Relaxed surfaces of Co2FeGa (Fm-3m)

Miller indices refer to the conventional cell with roughly a = 5.7 Å. A slab's termination, or an adsorbate's site, needn't be the most stable one. Unless it was free, the lattice is the bulk crystal's, which may come from another functional.

A (110) slab (12 Co, 6 Fe and 6 Ga atoms, net moment 33.5 μB), relaxed in r2SCAN:
24
Lattice="4.0103 0 0 0 5.6714 0 0 0 24.1656" pbc="T T F"
Ga 0 0 6.969
Co 2.005 1.408 7.073
Co 2.005 4.263 7.073
Fe 0 2.836 7.156
Fe 2.005 0 9.067
Co 0 1.409 9.058
Ga 2.005 2.836 9.084
Co 0 4.262 9.058
Ga 0 0 11.084
Co 2.005 1.415 11.078
Fe 0 2.836 11.081
Co 2.005 4.256 11.078
Fe 2.005 0 13.085
Co 0 1.42 13.087
Ga 2.005 2.836 13.081
Co 0 4.251 13.087
Ga 0 0 15.082
Co 2.005 1.427 15.108
Fe 0 2.836 15.099
Co 2.005 4.245 15.108
Fe 2.005 0 17.01
Co 0 1.428 17.093
Co 0 4.244 17.093
Ga 2.005 2.836 17.196

A (331) slab (32 Co, 16 Fe and 16 Ga atoms, net moment 91.9 μB), relaxed in r2SCAN:
64
Lattice="4.0103 0 0 0 17.4803 0 0 0 24.5488" pbc="T T F"
Fe 0 2.605 7.189
Co 2.005 1.295 7.505
Ga 2.005 8.568 7.569
Co 0 9.953 7.557
Ga 0 17.381 7.566
Co 0 7.363 8.096
Co 2.005 16.12 8.066
Fe 2.005 6.018 8.429
Fe 0 14.759 8.436
Co 0 4.631 8.647
Co 2.005 13.362 8.686
Ga 2.005 3.282 8.921
Ga 0 11.998 8.931
Co 2.005 10.551 9.185
Co 0 1.828 9.327
Fe 2.005 0.457 9.726
Fe 0 9.185 9.753
Co 2.005 7.815 10.01
Co 0 16.575 9.979
Ga 0 6.441 10.347
Ga 2.005 15.185 10.329
Co 2.005 5.054 10.625
Co 0 13.787 10.631
Fe 2.005 12.4 10.934
Fe 0 3.673 10.964
Co 2.005 2.313 11.277
Co 0 11.061 11.285
Ga 0 0.926 11.642
Ga 2.005 9.684 11.595
Co 0 8.292 11.978
Co 2.005 17.021 11.96
Fe 2.005 6.904 12.287
Fe 0 15.637 12.261
Co 0 5.519 12.588
Co 2.005 14.249 12.571
Ga 2.005 4.134 12.907
Ga 0 12.857 12.954
Co 0 2.748 13.272
Co 2.005 11.479 13.264
Fe 2.005 1.387 13.585
Fe 0 10.141 13.615
Co 0 0.007 13.924
Co 2.005 8.753 13.917
Ga 0 7.356 14.22
Ga 2.005 16.1 14.202
Co 0 14.725 14.539
Co 2.005 5.965 14.57
Fe 0 4.603 14.823
Fe 2.005 13.355 14.796
Co 2.005 3.232 15.222
Co 0 11.989 15.364
Ga 0 1.778 15.628
Ga 2.005 10.542 15.617
Co 2.005 0.429 15.902
Co 0 9.178 15.862
Fe 2.005 7.781 16.112
Fe 0 16.523 16.12
Co 0 6.421 16.483
Co 2.005 15.177 16.453
Co 0 3.765 17.044
Ga 2.005 5.159 16.982
Co 2.005 12.588 16.992
Ga 0 13.972 16.98
Fe 2.005 2.455 17.359

A (210) slab (36 Co, 18 Fe and 18 Ga atoms, net moment 104.2 μB), relaxed in r2SCAN:
72
Lattice="5.6714 0 0 0 12.6816 0 0 0 25.5534" pbc="T T F"
Ga 0 3.826 7.086
Fe 2.836 3.779 7.165
Co 1.408 1.928 7.691
Co 4.263 1.928 7.691
Co 1.506 8.488 7.817
Co 4.166 8.488 7.817
Ga 2.836 6.429 8.219
Ga 0 12.641 8.191
Fe 0 6.477 8.357
Fe 2.836 12.679 8.358
Co 1.433 4.509 8.91
Co 4.239 4.509 8.91
Co 1.402 10.714 8.865
Co 4.27 10.714 8.865
Fe 0 2.548 9.586
Ga 2.836 2.563 9.599
Ga 0 8.889 9.696
Fe 2.836 8.889 9.716
Co 1.415 0.619 10.165
Co 4.256 0.619 10.165
Co 1.417 6.972 10.232
Co 4.254 6.972 10.232
Ga 0 5.063 10.866
Fe 2.836 5.089 10.871
Fe 0 11.41 10.861
Ga 2.836 11.402 10.852
Co 1.417 3.169 11.481
Co 4.254 3.169 11.481
Co 1.416 9.53 11.566
Co 4.255 9.53 11.566
Ga 0 1.253 12.089
Fe 2.836 1.255 12.097
Fe 0 7.611 12.169
Ga 2.836 7.608 12.169
Co 1.414 5.707 12.777
Co 4.258 5.707 12.777
Co 1.418 12.047 12.777
Co 4.253 12.047 12.777
Fe 0 3.802 13.385
Ga 2.836 3.805 13.385
Ga 0 10.16 13.465
Fe 2.836 10.159 13.456
Co 1.416 1.884 13.987
Co 4.255 1.884 13.987
Co 1.417 8.245 14.072
Co 4.254 8.245 14.072
Fe 0 0.004 14.692
Ga 2.836 0.011 14.701
Fe 2.836 6.324 14.683
Ga 0 6.35 14.687
Co 1.417 4.441 15.321
Co 4.254 4.441 15.321
Co 1.415 10.795 15.388
Co 4.256 10.795 15.388
Fe 2.836 2.524 15.838
Ga 0 2.524 15.858
Fe 0 8.865 15.968
Ga 2.836 8.85 15.954
Co 1.433 6.905 16.643
Co 4.239 6.905 16.643
Co 1.402 0.699 16.688
Co 4.27 0.699 16.688
Fe 0 4.937 17.197
Fe 2.836 11.416 17.195
Ga 2.836 4.984 17.335
Ga 0 11.454 17.362
Co 1.506 2.925 17.736
Co 4.166 2.925 17.736
Co 1.408 9.485 17.862
Co 4.263 9.485 17.862
Fe 2.836 7.634 18.389
Ga 0 7.587 18.468

A (111) slab (16 Co, 8 Fe and 8 Ga atoms, net moment 44.5 μB), relaxed in r2SCAN with the first 10 atoms held:
32
Lattice="4.0103 0 0 0 6.946 0 0 0 27.2375" pbc="T T F"
Co 2.005 1.158 11.982
Co 0 4.631 11.982
Fe 0 0 12.8
Fe 2.005 3.473 12.8
Co 0 2.315 13.619
Co 2.005 5.788 13.619
Ga 2.005 1.158 14.437
Ga 0 4.631 14.437
Co 0 0 15.256
Co 2.005 3.473 15.256
Co 0 4.628 7.309
Ga 2.005 3.286 7.817
Ga 0 0.099 7.896
Co 2.005 5.703 8.613
Co 0 2.368 8.714
Fe 2.005 1.139 9.439
Fe 0 4.645 9.622
Co 0 0.016 10.343
Co 2.005 3.457 10.351
Ga 2.005 5.795 11.138
Ga 0 2.309 11.164
Fe 0 2.307 16.071
Fe 2.005 5.795 16.052
Co 2.005 1.141 16.922
Co 0 4.646 16.887
Ga 2.005 3.47 17.664
Ga 0 0.007 17.833
Co 2.005 5.762 18.522
Co 0 2.35 18.62
Fe 2.005 1.165 19.247
Fe 0 4.643 19.225
Co 2.005 3.489 20.079
